Relaxed structures from a DFT study of Si at the (11-23)[1-100] symmetric tilt grain boundary in hcp Ru

They can include metastable forms and reference structures, such as a clean host or a free molecule. Learned potentials proposed many of the starting structures, and made any amorphous part.

A periodic cell (156 Ru and 1 Si atoms), relaxed in r2SCAN with the first 21 atoms held:
157
Lattice="7.0255 -5.8839 0 7.0255 5.8839 0 0 0 26.038" pbc="T T T"
Ru 4.684 -3.165 0
Ru 9.367 -3.165 0
Ru 7.025 2.719 0
Ru 1.209 0.243 0.578
Ru 5.892 0.243 0.578
Ru 10.576 0.243 0.578
Ru 6.915 -2.147 1.208
Ru 4.573 3.737 1.208
Ru 9.257 3.737 1.208
Ru 6.079 -4.632 1.687
Ru 3.737 1.252 1.687
Ru 8.42 1.252 1.687
Ru 7.972 -4.632 24.351
Ru 5.631 1.252 24.351
Ru 10.314 1.252 24.351
Ru 7.135 -2.147 24.83
Ru 4.794 3.737 24.83
Ru 9.478 3.737 24.83
Ru 3.475 0.243 25.46
Ru 8.159 0.243 25.46
Ru 12.842 0.243 25.46
Ru 4.515 -1.284 2.018
Ru 9.199 -1.285 2.016
Ru 6.858 4.597 2.018
Ru 8.405 -3.75 2.544
Ru 6.063 2.135 2.546
Ru 10.747 2.134 2.544
Ru 2.169 -0.324 3.069
Ru 6.852 -0.321 3.064
Ru 11.537 -0.322 3.066
Ru 6.067 -2.774 3.579
Ru 3.725 3.108 3.579
Ru 8.406 3.107 3.578
Ru 6.868 -5.263 4.061
Ru 4.525 0.621 4.064
Ru 9.211 0.62 4.059
Ru 3.734 -1.859 4.518
Ru 8.419 -1.855 4.511
Ru 6.077 4.026 4.517
Ru 2.17 1.559 5.006
Ru 6.852 1.56 5.012
Ru 11.539 1.564 5.007
Ru 1.397 -0.908 5.507
Ru 6.08 -0.907 5.502
Ru 10.767 -0.905 5.504
Ru 6.865 -3.384 5.984
Ru 4.53 2.499 5.99
Ru 9.21 2.499 5.991
Ru 3.735 0.025 6.483
Ru 8.417 0.029 6.469
Ru 13.103 0.013 6.478
Ru 9.208 -2.451 6.956
Ru 4.519 -2.445 6.966
Ru 6.87 3.415 6.964
Ru 6.088 0.944 7.476
Ru 1.402 0.95 7.455
Ru 10.772 0.957 7.46
Ru 2.177 -1.516 7.938
Ru 6.873 -1.512 7.93
Ru 11.545 -1.506 7.949
Ru 6.072 -3.961 8.408
Ru 3.74 1.913 8.408
Ru 8.419 1.883 8.44
Ru 4.526 -0.569 8.921
Ru 9.219 -0.577 8.883
Ru 6.863 5.306 8.907
Ru 3.733 -3.058 9.394
Ru 8.441 -3.054 9.364
Ru 6.084 2.837 9.39
Ru 2.216 0.36 9.899
Ru 11.553 0.365 9.909
Ru 6.848 0.37 9.96
Ru 6.072 -2.102 10.351
Ru 10.747 -2.099 10.436
Ru 8.443 3.754 10.37
Ru 6.9 -4.582 10.783
Ru 9.234 1.309 10.945
Ru 4.506 1.364 10.862
Ru 8.492 -1.192 11.259
Ru 6.059 4.665 11.323
Ru 3.765 -1.21 11.361
Ru 4.596 -3.694 11.786
Ru 9.245 -3.682 11.826
Ru 6.964 2.231 11.791
Ru 1.355 -0.427 12.251
Ru 10.628 -0.257 12.377
Ru 5.718 0.12 12.655
Ru 6.851 -2.312 12.802
Ru 4.691 3.032 13.019
Ru 9.344 3.059 13
Si 7.08 -4.561 13.099
Ru 8.162 -0.133 13.502
Ru 3.367 -0.394 13.747
Ru 12.721 -0.488 13.797
Ru 4.813 -3.798 14.238
Ru 9.44 -3.789 14.235
Ru 7.103 2.121 14.252
Ru 10.305 -1.297 14.68
Ru 7.979 4.592 14.737
Ru 5.601 -1.266 14.755
Ru 4.789 1.213 15.092
Ru 9.542 1.25 15.118
Ru 7.133 -4.689 15.358
Ru 3.298 -2.183 15.61
Ru 7.954 -2.166 15.603
Ru 5.606 3.668 15.657
Ru 7.188 0.292 16.116
Ru 2.483 0.287 16.163
Ru 11.823 0.273 16.153
Ru 10.3 -3.127 16.648
Ru 7.971 2.756 16.636
Ru 5.598 -3.126 16.675
Ru 9.497 -0.649 17.098
Ru 4.827 -0.638 17.154
Ru 7.184 5.226 17.154
Ru 5.619 1.823 17.6
Ru 10.295 1.837 17.616
Ru 7.987 -4.02 17.665
Ru 2.503 -1.569 18.095
Ru 7.177 -1.575 18.083
Ru 11.864 -1.586 18.102
Ru 3.282 0.902 18.587
Ru 7.96 0.889 18.573
Ru 12.643 0.891 18.588
Ru 4.835 -2.512 19.079
Ru 9.532 -2.498 19.076
Ru 7.179 3.36 19.075
Ru 10.311 -0.024 19.55
Ru 0.946 -0.032 19.57
Ru 5.635 -0.027 19.566
Ru 9.518 2.453 20.047
Ru 7.177 -3.43 20.061
Ru 4.841 2.455 20.05
Ru 7.968 -0.95 20.532
Ru 3.283 -0.946 20.538
Ru 12.654 -0.95 20.533
Ru 2.511 1.53 21.034
Ru 7.196 1.521 21.028
Ru 11.876 1.52 21.03
Ru 5.631 -1.888 21.523
Ru 10.318 -1.889 21.52
Ru 7.975 3.991 21.523
Ru 7.181 -5.294 21.981
Ru 4.84 0.59 21.982
Ru 9.523 0.589 21.977
Ru 7.984 -2.796 22.461
Ru 5.643 3.085 22.461
Ru 10.325 3.087 22.458
Ru 2.512 -0.341 22.973
Ru 7.197 -0.34 22.972
Ru 11.881 -0.342 22.971
Ru 5.648 -3.764 23.494
Ru 3.307 2.119 23.495
Ru 7.991 2.118 23.492
Ru 4.851 -1.297 24.021
Ru 9.535 -1.295 24.021
Ru 7.192 4.586 24.023

A periodic cell (155 Ru and 1 Si atoms), relaxed in r2SCAN with the first 21 atoms held:
156
Lattice="7.0255 -5.8839 0 7.0255 5.8839 0 0 0 26.038" pbc="T T T"
Ru 4.684 -3.165 0
Ru 9.367 -3.165 0
Ru 7.025 2.719 0
Ru 1.209 0.243 0.578
Ru 5.892 0.243 0.578
Ru 10.576 0.243 0.578
Ru 6.915 -2.147 1.208
Ru 4.573 3.737 1.208
Ru 9.257 3.737 1.208
Ru 6.079 -4.632 1.687
Ru 3.737 1.252 1.687
Ru 8.42 1.252 1.687
Ru 7.972 -4.632 24.351
Ru 5.631 1.252 24.351
Ru 10.314 1.252 24.351
Ru 7.135 -2.147 24.83
Ru 4.794 3.737 24.83
Ru 9.478 3.737 24.83
Ru 3.475 0.243 25.46
Ru 8.159 0.243 25.46
Ru 12.842 0.243 25.46
Ru 4.511 -1.29 2.034
Ru 9.195 -1.29 2.035
Ru 6.854 4.594 2.033
Ru 8.394 -3.756 2.562
Ru 6.052 2.128 2.56
Ru 10.735 2.127 2.562
Ru 2.156 -0.329 3.08
Ru 6.839 -0.329 3.082
Ru 11.523 -0.33 3.083
Ru 6.047 -2.783 3.595
Ru 3.704 3.1 3.596
Ru 8.389 3.102 3.595
Ru 6.842 -5.275 4.083
Ru 4.501 0.612 4.08
Ru 9.184 0.611 4.082
Ru 3.706 -1.871 4.542
Ru 8.389 -1.874 4.546
Ru 6.047 4.013 4.542
Ru 2.141 1.546 5.037
Ru 6.825 1.546 5.034
Ru 11.507 1.545 5.036
Ru 1.362 -0.922 5.53
Ru 6.046 -0.922 5.529
Ru 10.73 -0.928 5.535
Ru 6.825 -3.401 6.022
Ru 4.484 2.487 6.025
Ru 9.167 2.484 6.021
Ru 3.691 0.007 6.509
Ru 8.373 -0.001 6.515
Ru 13.059 0.003 6.513
Ru 4.48 -2.477 6.999
Ru 9.163 -2.475 7.011
Ru 6.819 3.405 7.005
Ru 1.352 0.934 7.495
Ru 6.034 0.932 7.49
Ru 10.715 0.93 7.487
Ru 2.121 -1.533 7.984
Ru 6.807 -1.535 7.987
Ru 11.485 -1.537 7.996
Ru 6.022 -4.006 8.479
Ru 3.682 1.871 8.497
Ru 8.364 1.873 8.479
Ru 4.474 -0.601 8.942
Ru 9.152 -0.61 8.95
Ru 6.819 5.294 8.95
Ru 8.346 -3.092 9.436
Ru 6.013 2.793 9.425
Ru 10.698 2.799 9.403
Ru 2.115 0.343 9.948
Ru 6.787 0.335 9.935
Ru 11.483 0.323 9.937
Ru 8.362 3.753 10.447
Ru 5.996 -2.116 10.479
Ru 10.666 -2.136 10.495
Ru 6.79 -4.623 10.987
Ru 4.45 1.304 11.002
Ru 9.178 1.293 10.985
Ru 3.67 -1.232 11.328
Ru 6.011 4.631 11.334
Ru 8.319 -1.234 11.36
Ru 4.479 -3.726 11.809
Ru 6.892 2.159 11.801
Ru 9.137 -3.722 11.888
Ru 1.191 -0.291 12.414
Ru 10.572 -0.266 12.428
Ru 5.885 -0.232 12.39
Si 7.015 -2.727 13.008
Ru 9.294 3.145 12.966
Ru 4.737 3.137 13.063
Ru 3.474 -0.28 13.619
Ru 12.853 -0.309 13.635
Ru 8.159 -0.254 13.656
Ru 4.916 -3.74 14.149
Ru 9.562 -3.747 14.231
Ru 7.154 2.139 14.236
Ru 5.725 -1.248 14.676
Ru 10.372 -1.247 14.711
Ru 8.034 4.618 14.707
Ru 9.594 1.288 15.03
Ru 7.255 -4.64 15.054
Ru 4.867 1.281 15.054
Ru 3.38 -2.15 15.54
Ru 8.048 -2.13 15.563
Ru 5.683 3.74 15.59
Ru 2.562 0.308 16.106
Ru 7.257 0.322 16.106
Ru 11.929 0.328 16.094
Ru 5.699 -3.104 16.603
Ru 3.347 2.787 16.633
Ru 8.032 2.78 16.61
Ru 4.894 -0.622 17.088
Ru 9.571 -0.612 17.097
Ru 7.226 5.282 17.091
Ru 10.364 1.86 17.539
Ru 8.024 -4.018 17.561
Ru 5.681 1.861 17.558
Ru 2.56 -1.55 18.044
Ru 7.238 -1.548 18.052
Ru 11.925 -1.545 18.056
Ru 8.013 0.921 18.548
Ru 12.695 0.924 18.544
Ru 3.331 0.919 18.551
Ru 4.883 -2.486 19.027
Ru 9.567 -2.488 19.039
Ru 7.229 3.393 19.034
Ru 0.988 -0.006 19.527
Ru 5.675 -0.01 19.523
Ru 10.357 -0.002 19.529
Ru 7.222 -3.41 20.017
Ru 4.88 2.474 20.017
Ru 9.564 2.477 20.014
Ru 3.319 -0.936 20.504
Ru 8.003 -0.931 20.51
Ru 12.687 -0.931 20.509
Ru 2.543 1.538 21.002
Ru 7.223 1.539 21.005
Ru 11.909 1.539 21.001
Ru 5.661 -1.879 21.492
Ru 10.344 -1.875 21.497
Ru 8.004 4.007 21.497
Ru 7.208 -5.281 21.955
Ru 4.865 0.605 21.957
Ru 9.548 0.606 21.958
Ru 8.004 -2.786 22.443
Ru 5.661 3.098 22.443
Ru 10.346 3.097 22.442
Ru 2.528 -0.334 22.956
Ru 7.212 -0.333 22.956
Ru 11.895 -0.332 22.958
Ru 5.658 -3.759 23.477
Ru 3.316 2.124 23.477
Ru 7.999 2.125 23.478
Ru 4.855 -1.293 24.005
Ru 9.54 -1.293 24.007
Ru 7.197 4.591 24.007

A slab (156 Ru and 1 Si atoms, net moment 2.8 μB), relaxed in r2SCAN with the first 21 atoms held:
157
Lattice="7.0255 -5.8839 0 7.0255 5.8839 0 0 0 37.92" pbc="T T F"
Ru 7.97 -4.627 17.519
Ru 5.629 1.257 17.519
Ru 10.313 1.257 17.519
Ru 7.13 -2.144 17.993
Ru 4.789 3.74 17.993
Ru 9.473 3.74 17.993
Ru 3.472 0.247 18.628
Ru 8.156 0.247 18.628
Ru 12.84 0.247 18.628
Ru 4.683 -3.158 19.201
Ru 9.366 -3.158 19.201
Ru 7.024 2.726 19.201
Ru 1.205 0.25 19.782
Ru 5.889 0.25 19.782
Ru 10.573 0.25 19.782
Ru 6.915 -2.14 20.409
Ru 4.573 3.744 20.409
Ru 9.257 3.744 20.409
Ru 6.074 -4.626 20.891
Ru 3.732 1.258 20.891
Ru 8.415 1.258 20.891
Si 1.043 0.672 6.179
Ru 7.162 -2.827 6.446
Ru 9.53 3.039 6.475
Ru 4.868 3.147 6.477
Ru 3.252 -0.32 6.902
Ru 7.958 -0.321 6.927
Ru 12.687 -0.271 6.893
Ru 9.592 -3.652 7.343
Ru 4.853 -3.663 7.369
Ru 7.206 2.177 7.366
Ru 7.955 4.653 7.747
Ru 5.611 -1.218 7.776
Ru 10.298 -1.187 7.773
Ru 4.86 1.251 8.226
Ru 9.558 1.261 8.273
Ru 7.186 -4.598 8.38
Ru 3.292 -2.155 8.764
Ru 7.982 -2.162 8.762
Ru 5.647 3.733 8.772
Ru 2.508 0.325 9.247
Ru 7.184 0.316 9.246
Ru 11.874 0.335 9.239
Ru 5.611 -3.051 9.765
Ru 10.327 -3.069 9.753
Ru 7.973 2.798 9.753
Ru 4.86 -0.593 10.239
Ru 9.54 -0.615 10.239
Ru 7.213 5.275 10.238
Ru 5.63 1.873 10.738
Ru 10.316 1.866 10.747
Ru 7.988 -4.014 10.774
Ru 2.508 -1.548 11.221
Ru 7.196 -1.542 11.227
Ru 11.882 -1.541 11.219
Ru 3.294 0.93 11.694
Ru 7.979 0.926 11.698
Ru 12.666 0.929 11.7
Ru 4.853 -2.473 12.206
Ru 9.542 -2.467 12.207
Ru 7.194 3.399 12.2
Ru 0.956 0.009 12.7
Ru 5.638 0.01 12.692
Ru 10.326 0.014 12.697
Ru 7.191 -3.399 13.195
Ru 4.85 2.484 13.186
Ru 9.533 2.482 13.186
Ru 3.292 -0.926 13.669
Ru 7.978 -0.926 13.673
Ru 12.661 -0.925 13.669
Ru 2.521 1.546 14.163
Ru 7.203 1.544 14.161
Ru 11.888 1.547 14.162
Ru 5.639 -1.871 14.662
Ru 10.323 -1.875 14.658
Ru 7.979 4.011 14.659
Ru 7.189 -5.273 15.126
Ru 4.846 0.611 15.125
Ru 9.53 0.612 15.128
Ru 7.988 -2.779 15.61
Ru 5.646 3.104 15.607
Ru 10.33 3.105 15.606
Ru 2.512 -0.327 16.122
Ru 7.197 -0.326 16.123
Ru 11.881 -0.326 16.123
Ru 5.647 -3.752 16.643
Ru 3.306 2.131 16.642
Ru 7.989 2.13 16.642
Ru 4.848 -1.286 17.171
Ru 9.531 -1.285 17.17
Ru 7.19 4.597 17.17
Ru 4.514 -1.284 21.235
Ru 9.197 -1.284 21.236
Ru 6.856 4.6 21.236
Ru 8.397 -3.751 21.764
Ru 6.055 2.133 21.764
Ru 10.738 2.133 21.764
Ru 2.165 -0.325 22.285
Ru 6.849 -0.325 22.285
Ru 11.533 -0.325 22.285
Ru 6.061 -2.779 22.797
Ru 3.719 3.105 22.797
Ru 8.402 3.105 22.797
Ru 6.857 -5.274 23.284
Ru 4.515 0.61 23.284
Ru 9.199 0.61 23.284
Ru 3.724 -1.869 23.748
Ru 8.408 -1.869 23.748
Ru 6.066 4.015 23.748
Ru 2.16 1.55 24.238
Ru 6.844 1.55 24.238
Ru 11.527 1.55 24.238
Ru 1.385 -0.917 24.731
Ru 6.068 -0.917 24.731
Ru 10.752 -0.917 24.731
Ru 6.853 -3.392 25.218
Ru 4.511 2.492 25.218
Ru 9.195 2.492 25.218
Ru 3.724 0.007 25.717
Ru 8.407 0.007 25.717
Ru 13.091 0.007 25.717
Ru 4.51 -2.477 26.213
Ru 9.194 -2.477 26.213
Ru 6.852 3.407 26.213
Ru 1.381 0.932 26.687
Ru 6.065 0.932 26.687
Ru 10.749 0.932 26.687
Ru 2.16 -1.534 27.176
Ru 6.843 -1.534 27.176
Ru 11.527 -1.534 27.176
Ru 6.079 -4.006 27.674
Ru 3.737 1.878 27.674
Ru 8.421 1.878 27.674
Ru 4.506 -0.597 28.173
Ru 9.189 -0.596 28.172
Ru 6.848 5.287 28.173
Ru 3.713 -3.075 28.661
Ru 8.397 -3.075 28.661
Ru 6.055 2.809 28.661
Ru 2.178 0.325 29.123
Ru 6.861 0.325 29.123
Ru 11.545 0.325 29.123
Ru 6.091 -2.137 29.663
Ru 10.775 -2.137 29.664
Ru 8.433 3.747 29.664
Ru 6.817 -4.616 30.136
Ru 4.475 1.268 30.136
Ru 9.158 1.268 30.136
Ru 3.74 -1.195 30.556
Ru 8.424 -1.195 30.556
Ru 6.082 4.689 30.556
Ru 4.489 -3.706 30.973
Ru 9.173 -3.706 30.973
Ru 6.831 2.178 30.973
Ru 1.385 -0.274 31.426
Ru 6.069 -0.274 31.426
Ru 10.752 -0.274 31.426

A slab (155 Ru and 1 Si atoms, net moment 0.5 μB), relaxed in r2SCAN with the first 21 atoms held:
156
Lattice="7.0255 -5.8839 0 7.0255 5.8839 0 0 0 37.92" pbc="T T F"
Ru 7.97 -4.627 17.519
Ru 5.629 1.257 17.519
Ru 10.313 1.257 17.519
Ru 7.13 -2.144 17.993
Ru 4.789 3.74 17.993
Ru 9.473 3.74 17.993
Ru 3.472 0.247 18.628
Ru 8.156 0.247 18.628
Ru 12.84 0.247 18.628
Ru 4.683 -3.158 19.201
Ru 9.366 -3.158 19.201
Ru 7.024 2.726 19.201
Ru 1.205 0.25 19.782
Ru 5.889 0.25 19.782
Ru 10.573 0.25 19.782
Ru 6.915 -2.14 20.409
Ru 4.573 3.744 20.409
Ru 9.257 3.744 20.409
Ru 6.074 -4.626 20.891
Ru 3.732 1.258 20.891
Ru 8.415 1.258 20.891
Ru 7.197 -2.757 6.491
Ru 4.855 3.127 6.491
Ru 9.539 3.127 6.491
Ru 3.278 -0.302 6.943
Ru 7.962 -0.302 6.943
Ru 12.645 -0.302 6.943
Ru 4.871 -3.678 7.36
Ru 9.554 -3.678 7.36
Ru 7.213 2.206 7.36
Ru 5.604 -1.213 7.781
Ru 10.288 -1.213 7.781
Ru 7.946 4.671 7.781
Ru 7.22 -4.616 8.257
Ru 4.878 1.268 8.257
Ru 9.562 1.268 8.257
Ru 3.307 -2.157 8.791
Ru 7.991 -2.157 8.791
Ru 5.649 3.727 8.791
Ru 2.5 0.327 9.254
Ru 7.184 0.327 9.254
Ru 11.868 0.327 9.254
Ru 5.635 -3.075 9.743
Ru 10.319 -3.075 9.743
Ru 7.977 2.809 9.743
Ru 4.867 -0.603 10.242
Ru 9.55 -0.603 10.242
Ru 7.209 5.281 10.242
Ru 7.973 -4.014 10.745
Ru 5.631 1.87 10.745
Ru 10.315 1.87 10.745
Ru 2.511 -1.544 11.229
Ru 7.195 -1.544 11.229
Ru 11.878 -1.544 11.229
Ru 3.299 0.928 11.701
Ru 7.982 0.928 11.701
Ru 12.666 0.928 11.701
Ru 4.856 -2.476 12.199
Ru 9.539 -2.476 12.199
Ru 7.198 3.408 12.199
Ru 0.956 0.012 12.697
Ru 5.64 0.012 12.698
Ru 10.324 0.012 12.697
Ru 7.192 -3.4 13.188
Ru 4.851 2.484 13.188
Ru 9.534 2.484 13.188
Ru 3.294 -0.926 13.672
Ru 7.978 -0.926 13.672
Ru 12.661 -0.926 13.672
Ru 2.52 1.545 14.162
Ru 7.204 1.545 14.162
Ru 11.888 1.545 14.162
Ru 5.639 -1.873 14.659
Ru 10.322 -1.873 14.659
Ru 7.98 4.01 14.659
Ru 7.189 -5.273 15.127
Ru 4.847 0.611 15.127
Ru 9.531 0.611 15.127
Ru 7.988 -2.779 15.607
Ru 5.646 3.104 15.607
Ru 10.33 3.104 15.607
Ru 2.513 -0.327 16.122
Ru 7.197 -0.327 16.123
Ru 11.88 -0.327 16.122
Ru 5.647 -3.752 16.641
Ru 3.305 2.131 16.642
Ru 7.989 2.131 16.642
Ru 4.848 -1.286 17.171
Ru 9.532 -1.286 17.17
Ru 7.19 4.598 17.17
Ru 4.514 -1.284 21.236
Ru 9.198 -1.284 21.235
Ru 6.855 4.601 21.233
Ru 8.397 -3.751 21.764
Ru 6.054 2.133 21.763
Ru 10.738 2.133 21.764
Ru 2.165 -0.324 22.287
Ru 6.849 -0.326 22.287
Ru 11.532 -0.326 22.284
Ru 6.061 -2.782 22.8
Ru 3.719 3.104 22.798
Ru 8.401 3.107 22.794
Ru 6.857 -5.271 23.284
Ru 4.515 0.609 23.284
Ru 9.197 0.61 23.282
Ru 3.725 -1.868 23.747
Ru 8.409 -1.871 23.75
Ru 6.064 4.016 23.745
Ru 2.161 1.548 24.24
Ru 6.845 1.553 24.231
Ru 11.528 1.553 24.238
Ru 1.384 -0.919 24.734
Ru 6.07 -0.916 24.733
Ru 10.751 -0.917 24.729
Ru 6.853 -3.395 25.22
Ru 4.509 2.489 25.218
Ru 9.198 2.491 25.209
Ru 3.726 0.004 25.727
Ru 8.403 0.007 25.717
Ru 13.092 0.003 25.725
Ru 4.514 -2.483 26.212
Ru 9.188 -2.477 26.214
Ru 6.847 3.411 26.215
Ru 1.384 0.932 26.695
Ru 6.055 0.934 26.668
Ru 10.748 0.93 26.681
Ru 2.157 -1.535 27.182
Ru 6.837 -1.537 27.195
Ru 11.534 -1.538 27.177
Ru 8.429 1.891 27.648
Ru 6.076 -4.008 27.681
Ru 3.732 1.878 27.664
Ru 4.511 -0.595 28.19
Ru 9.187 -0.597 28.176
Ru 6.85 5.281 28.173
Ru 3.72 -3.066 28.654
Ru 8.393 -3.078 28.679
Ru 6.066 2.803 28.685
Ru 2.185 0.318 29.135
Ru 11.539 0.31 29.125
Ru 6.862 0.36 29.059
Ru 6.097 -2.16 29.693
Ru 10.739 -2.118 29.666
Ru 8.44 3.735 29.671
Ru 4.446 1.306 30.095
Ru 9.187 1.272 30.099
Ru 6.808 -4.639 30.151
Ru 3.733 -1.241 30.579
Ru 8.428 -1.179 30.552
Ru 6.073 4.66 30.552
Ru 4.484 -3.746 30.96
Ru 9.152 -3.71 30.988
Ru 6.883 2.129 31.009
Si 5.973 -0.262 31.236
Ru 1.359 -0.278 31.432
Ru 10.76 -0.284 31.437

A slab (155 Ru and 1 Si atoms, net moment 2 μB), relaxed in r2SCAN with the first 21 atoms held:
156
Lattice="7.0255 -5.8839 0 7.0255 5.8839 0 0 0 37.92" pbc="T T F"
Ru 7.97 -4.627 17.519
Ru 5.629 1.257 17.519
Ru 10.313 1.257 17.519
Ru 7.13 -2.144 17.993
Ru 4.789 3.74 17.993
Ru 9.473 3.74 17.993
Ru 3.472 0.247 18.628
Ru 8.156 0.247 18.628
Ru 12.84 0.247 18.628
Ru 4.683 -3.158 19.201
Ru 9.366 -3.158 19.201
Ru 7.024 2.726 19.201
Ru 1.205 0.25 19.782
Ru 5.889 0.25 19.782
Ru 10.573 0.25 19.782
Ru 6.915 -2.14 20.409
Ru 4.573 3.744 20.409
Ru 9.257 3.744 20.409
Ru 6.074 -4.626 20.891
Ru 3.732 1.258 20.891
Ru 8.415 1.258 20.891
Si 5.728 0.672 6.179
Ru 4.821 3.056 6.446
Ru 7.188 -2.845 6.475
Ru 9.551 3.146 6.477
Ru 3.318 -0.27 6.894
Ru 7.936 -0.319 6.902
Ru 12.641 -0.321 6.927
Ru 7.25 2.232 7.343
Ru 4.864 -3.708 7.366
Ru 9.536 -3.664 7.369
Ru 5.614 -1.231 7.748
Ru 10.294 -1.219 7.776
Ru 7.957 4.697 7.773
Ru 9.544 1.251 8.227
Ru 7.216 -4.623 8.273
Ru 4.844 1.285 8.38
Ru 3.306 -2.15 8.771
Ru 7.976 -2.155 8.764
Ru 5.64 3.721 8.761
Ru 2.507 0.335 9.24
Ru 7.191 0.324 9.247
Ru 11.867 0.316 9.246
Ru 5.631 -3.086 9.753
Ru 10.295 -3.052 9.765
Ru 7.985 2.815 9.753
Ru 4.871 -0.609 10.238
Ru 9.544 -0.593 10.239
Ru 7.198 5.268 10.24
Ru 7.974 -4.018 10.747
Ru 10.314 1.873 10.738
Ru 5.647 1.87 10.774
Ru 2.515 -1.541 11.219
Ru 7.192 -1.548 11.221
Ru 11.88 -1.543 11.227
Ru 3.299 0.929 11.7
Ru 7.977 0.93 11.694
Ru 12.663 0.926 11.698
Ru 4.852 -2.485 12.2
Ru 9.537 -2.473 12.206
Ru 7.2 3.417 12.207
Ru 0.959 0.014 12.697
Ru 5.639 0.009 12.7
Ru 10.321 0.01 12.692
Ru 7.191 -3.402 13.186
Ru 4.849 2.485 13.195
Ru 9.534 2.484 13.186
Ru 3.294 -0.925 13.668
Ru 7.976 -0.926 13.669
Ru 12.662 -0.926 13.672
Ru 2.521 1.546 14.163
Ru 7.204 1.546 14.164
Ru 11.887 1.544 14.161
Ru 5.637 -1.873 14.659
Ru 10.322 -1.871 14.662
Ru 7.981 4.009 14.658
Ru 7.188 -5.272 15.128
Ru 4.847 0.61 15.126
Ru 9.53 0.61 15.125
Ru 7.988 -2.779 15.607
Ru 5.647 3.105 15.61
Ru 10.33 3.104 15.607
Ru 2.513 -0.327 16.123
Ru 7.196 -0.327 16.122
Ru 11.88 -0.326 16.122
Ru 5.648 -3.754 16.641
Ru 3.305 2.132 16.643
Ru 7.989 2.131 16.643
Ru 4.848 -1.287 17.17
Ru 9.532 -1.286 17.171
Ru 7.19 4.598 17.17
Ru 4.513 -1.283 21.235
Ru 9.198 -1.284 21.237
Ru 6.855 4.6 21.234
Ru 8.397 -3.749 21.762
Ru 6.055 2.134 21.766
Ru 10.739 2.133 21.764
Ru 2.163 -0.324 22.285
Ru 6.85 -0.325 22.286
Ru 11.533 -0.326 22.284
Ru 6.06 -2.782 22.801
Ru 3.72 3.104 22.799
Ru 8.4 3.105 22.796
Ru 6.856 -5.269 23.283
Ru 4.516 0.609 23.286
Ru 9.198 0.609 23.282
Ru 3.723 -1.867 23.745
Ru 8.409 -1.87 23.747
Ru 6.066 4.018 23.745
Ru 2.161 1.549 24.237
Ru 6.844 1.552 24.239
Ru 11.527 1.555 24.236
Ru 1.382 -0.916 24.729
Ru 6.069 -0.914 24.736
Ru 10.754 -0.917 24.729
Ru 6.851 -3.387 25.222
Ru 4.511 2.48 25.226
Ru 9.195 2.489 25.216
Ru 3.724 0.002 25.721
Ru 8.406 0.007 25.717
Ru 13.09 0.005 25.72
Ru 4.512 -2.479 26.202
Ru 9.192 -2.477 26.204
Ru 6.848 3.409 26.21
Ru 1.386 0.932 26.685
Ru 6.066 0.933 26.7
Ru 10.749 0.934 26.681
Ru 2.153 -1.542 27.176
Ru 6.845 -1.528 27.193
Ru 11.526 -1.526 27.175
Ru 6.08 -3.988 27.69
Ru 3.738 1.879 27.672
Ru 8.405 1.872 27.667
Ru 4.513 -0.601 28.192
Ru 9.194 -0.605 28.165
Ru 6.849 5.294 28.165
Ru 3.706 -3.073 28.628
Ru 8.398 -3.081 28.661
Ru 6.061 2.808 28.656
Ru 2.18 0.333 29.116
Ru 11.548 0.323 29.126
Ru 6.819 0.34 29.177
Ru 6.102 -2.142 29.667
Ru 10.754 -2.129 29.667
Ru 8.442 3.743 29.664
Ru 6.816 -4.614 30.143
Ru 4.492 1.283 30.064
Ru 9.173 1.263 30.115
Ru 3.691 -1.249 30.541
Ru 8.463 -1.21 30.503
Ru 6.079 4.679 30.54
Ru 4.475 -3.685 30.933
Ru 9.175 -3.721 30.976
Ru 6.869 2.196 30.955
Ru 1.39 -0.257 31.423
Ru 10.764 -0.273 31.433
